Relaxed surfaces of Ga2Ti2NbTaO12 (Cmm2)

Miller indices refer to the conventional cell with roughly a = 6.5 Å, b = 6.5 Å, c = 9.0 Å. A slab's termination, or an adsorbate's site, needn't be the most stable one. Unless it was free, the lattice is the bulk crystal's, which may come from another functional.

A (110) slab (6 Ga, 3 Nb, 36 O, 3 Ta and 6 Ti atoms), relaxed in r2SCAN+rVV10 with the first 24 atoms held:
54
Lattice="4.6127 0 0 0 8.9796 0 0 0 28.2694" pbc="T T F"
O 0.901 1.501 11.576
O 0.903 4.47 11.578
O 0.919 7.474 11.594
O 3.225 2.983 12.063
O 3.205 5.989 12.083
O 3.21 8.962 12.077
Ta 2.306 1.488 12.982
Ga 2.306 4.487 12.982
Ti 2.306 7.467 12.982
O 1.387 2.983 13.9
O 1.407 5.989 13.88
O 1.401 8.962 13.886
O 3.711 1.501 14.387
O 3.709 4.47 14.385
O 3.693 7.474 14.369
Ga 4.612 0.001 15.288
Ti 4.612 2.985 15.288
Nb 4.612 5.981 15.288
O 0.9 1.501 16.189
O 0.902 4.47 16.191
O 0.918 7.474 16.207
O 3.225 2.983 16.675
O 3.204 5.989 16.696
O 3.21 8.962 16.69
O 2.82 2.982 7.394
O 2.941 6.018 7.433
O 2.956 8.966 7.38
Ti 2.449 7.441 8.342
Ta 2.402 1.471 8.42
Ga 2.37 4.498 8.395
O 1.215 0.022 9.167
O 1.201 2.961 9.234
O 1.248 5.955 9.188
O 3.638 1.495 9.798
O 3.639 4.471 9.833
O 3.632 7.477 9.767
Ga 0.035 0.001 10.671
Ti 0.047 3.013 10.691
Nb 0.022 5.981 10.667
Ta 2.315 1.483 17.593
Ga 2.353 4.485 17.606
Ti 2.366 7.489 17.587
O 1.334 8.963 18.438
O 1.331 2.98 18.501
O 1.342 5.98 18.482
O 3.518 7.476 19.036
O 3.557 1.477 19.07
O 3.535 4.5 19.11
Ga 0.036 0 19.843
Ti 0.138 2.931 19.918
Nb 0.125 5.941 19.883
O 0.622 1.507 20.829
O 0.66 4.456 20.902
O 0.508 7.462 20.872

A (100) slab (8 Ga, 4 Nb, 48 O, 4 Ta and 8 Ti atoms), relaxed in r2SCAN+rVV10 with the first 30 atoms held:
72
Lattice="6.5231 0 0 0 8.9796 0 0 0 27.2842" pbc="T T F"
Ga 0 0.001 12.011
O 1.274 1.501 12.011
Ta 3.262 1.488 12.011
O 5.249 1.501 12.011
Ti 0 2.985 12.011
O 1.277 4.47 12.011
Ga 3.262 4.487 12.011
O 5.246 4.47 12.011
Nb 0 5.981 12.011
O 1.299 7.474 12.011
Ti 3.262 7.467 12.011
O 5.224 7.474 12.011
O 3.262 2.983 13.311
O 3.262 5.989 13.282
O 3.262 8.962 13.29
O 0 2.983 13.973
O 0 5.989 14.002
O 0 8.962 13.994
Ga 3.262 0.001 15.273
Ta 0 1.488 15.273
O 1.987 1.501 15.273
O 4.536 1.501 15.273
Ti 3.262 2.985 15.273
Ga 0 4.487 15.273
O 1.985 4.47 15.273
O 4.538 4.47 15.273
Nb 3.262 5.981 15.273
Ti 0 7.467 15.273
O 1.962 7.474 15.273
O 4.561 7.474 15.273
O 0 8.94 7.44
O 0 2.97 7.542
O 0 5.982 7.531
Ti 0 7.416 8.512
Ta 0 1.445 8.594
O 2.054 1.484 8.592
O 4.469 1.484 8.592
O 2.043 4.46 8.574
O 4.48 4.46 8.574
O 2.042 7.465 8.553
O 4.481 7.465 8.553
Ga 0 4.465 8.676
Ga 3.262 8.97 8.844
Ti 3.262 2.956 8.859
Nb 3.262 5.969 8.858
O 0 0.02 10.044
O 0 2.981 10.102
O 0 5.962 10.063
O 3.262 3.005 10.676
O 3.262 5.959 10.708
O 3.262 8.949 10.734
O 0 3.005 16.608
O 0 5.959 16.576
O 0 8.949 16.551
O 3.262 0.02 17.24
O 3.262 2.981 17.182
O 3.262 5.962 17.221
Ti 0 2.956 18.425
Nb 0 5.969 18.426
Ga 0 8.97 18.441
Ga 3.262 4.465 18.608
Ta 3.262 1.445 18.69
O 1.208 1.484 18.692
O 5.315 1.484 18.692
O 1.219 4.46 18.711
O 5.304 4.46 18.711
O 1.22 7.465 18.732
O 5.304 7.465 18.732
Ti 3.262 7.416 18.772
O 3.262 2.97 19.742
O 3.262 5.982 19.754
O 3.262 8.94 19.844

A (010) slab (8 Ga, 4 Nb, 48 O, 4 Ta and 8 Ti atoms), relaxed in r2SCAN+rVV10 with the first 30 atoms held:
72
Lattice="6.5235 0 0 0 8.9796 0 0 0 27.2836" pbc="T T F"
Ga 3.262 0.001 12.011
Ta 0 1.488 12.011
O 1.299 2.983 12.011
Ti 3.262 2.985 12.011
O 5.224 2.983 12.011
Ga 0 4.487 12.011
O 1.271 5.989 12.011
Nb 3.262 5.981 12.011
O 5.253 5.989 12.011
Ti 0 7.467 12.011
O 1.279 8.962 12.011
O 5.244 8.962 12.011
O 3.262 1.501 13.285
O 3.262 4.47 13.288
O 3.262 7.474 13.31
O 0 1.501 13.998
O 0 4.47 13.996
O 0 7.474 13.973
Ga 0 0.001 15.273
Ta 3.262 1.488 15.273
Ti 0 2.985 15.273
O 1.962 2.983 15.273
O 4.561 2.983 15.273
Ga 3.262 4.487 15.273
Nb 0 5.981 15.273
O 1.991 5.989 15.273
O 4.533 5.989 15.273
Ti 3.262 7.467 15.273
O 1.983 8.962 15.273
O 4.541 8.962 15.273
O 0 4.433 7.426
O 0 1.469 7.534
O 0 7.441 7.562
Ti 0 2.897 8.515
O 2.039 2.964 8.543
O 4.484 2.964 8.543
Nb 0 5.902 8.565
O 2.062 5.965 8.586
O 4.462 5.965 8.586
O 2.04 8.95 8.57
O 4.484 8.95 8.57
Ga 0 8.941 8.709
Ga 3.262 4.468 8.839
Ta 3.262 1.467 8.859
Ti 3.262 7.429 8.859
O 0 4.506 10.039
O 0 1.479 10.058
O 0 7.488 10.114
O 3.262 1.471 10.707
O 3.262 4.45 10.734
O 3.262 7.501 10.673
O 0 4.45 16.549
O 0 1.471 16.576
O 0 7.501 16.611
O 3.262 1.479 17.225
O 3.262 4.506 17.244
O 3.262 7.488 17.169
Ta 0 1.467 18.424
Ga 0 4.468 18.445
Ti 0 7.429 18.424
Ga 3.262 8.941 18.575
O 1.223 2.964 18.741
O 5.301 2.964 18.741
Nb 3.262 5.902 18.719
O 1.2 5.965 18.698
O 5.324 5.965 18.698
O 1.222 8.95 18.714
O 5.302 8.95 18.714
Ti 3.262 2.897 18.768
O 3.262 1.469 19.75
O 3.262 7.441 19.722
O 3.262 4.433 19.858

A (221) slab (10 Ga, 5 Nb, 60 O, 5 Ta and 10 Ti atoms), relaxed in r2SCAN+rVV10 with the first 37 atoms held:
90
Lattice="4.6127 0 0 0.0003 18.5421 0 0 0 27.4638" pbc="T T F"
O 3.225 10.094 11.532
Ga 4.612 16.248 11.68
O 1.407 3.856 11.807
O 3.709 2.259 11.918
Ta 2.306 8.417 12.05
O 0.919 14.56 12.196
O 3.205 13 12.3
Ti 4.612 0.596 12.423
O 3.693 5.173 12.649
O 1.401 6.734 12.552
Ga 2.306 11.322 12.796
O 0.901 17.477 12.926
O 3.21 15.881 13.033
Nb 4.612 3.498 13.168
O 1.387 9.637 13.312
O 3.711 8.08 13.415
Ti 2.306 14.209 13.538
O 0.902 1.81 13.667
O 3.225 0.249 13.766
Ga 4.612 6.404 13.914
O 1.407 12.553 14.04
O 3.709 10.957 14.152
Ta 2.306 17.115 14.284
O 0.918 4.715 14.429
O 3.204 3.156 14.534
Ti 4.612 9.293 14.657
O 1.401 15.431 14.786
O 3.693 13.87 14.883
Ga 2.306 1.477 15.03
O 0.9 7.632 15.16
O 3.21 6.036 15.267
Nb 4.612 12.196 15.402
O 1.387 18.334 15.546
O 3.711 16.777 15.648
Ti 2.306 4.364 15.772
O 0.902 10.507 15.9
O 3.225 8.947 16
O 4.213 3.41 7.382
O 3.993 6.403 8.098
O 1.208 0.429 8.177
Ti 0.182 1.896 8.332
O 2.938 16.836 8.509
Nb 4.476 4.763 8.728
O 3.921 9.228 8.889
O 3.355 1.437 9.338
O 1.115 3.105 9.287
O 1.171 13.936 9.426
Ga 4.563 7.572 9.526
Ti 2.247 15.361 9.46
Ta 2.353 18.248 9.644
O 3.795 12.064 9.675
O 1.08 5.9 9.861
O 3.268 4.323 10.048
Ti 4.396 10.369 10.135
O 1.291 16.686 10.333
O 3.625 15.018 10.511
O 1.025 8.775 10.603
Ga 2.303 2.577 10.691
O 3.259 7.148 10.845
Nb 0.062 13.201 10.924
O 1.338 0.908 10.957
O 3.679 17.952 11.085
Ti 2.266 5.533 11.385
O 1.013 11.625 11.356
Ga 4.565 15.105 16.179
O 1.346 2.701 16.303
O 3.664 1.095 16.434
Ta 2.315 7.333 16.719
O 0.973 13.411 16.655
O 3.328 11.831 16.799
Ti 4.567 18.112 16.813
O 1.356 5.59 16.939
O 3.565 3.892 17.107
Ga 2.216 10.21 17.228
O 1.007 16.287 17.343
O 3.389 14.698 17.629
O 1.524 8.578 17.831
Nb 0.056 2.407 17.922
Ga 4.521 5.249 18.008
O 3.557 6.73 18.043
Ti 2.165 13.009 18.026
O 0.999 0.644 18.083
O 3.485 17.439 18.202
O 1.71 11.415 18.587
Ta 2.196 15.905 18.688
O 0.645 3.818 18.96
Ga 2.466 0.184 19.151
O 3.4 1.716 19.174
O 1.634 14.233 19.354
O 1.844 17.222 20.025
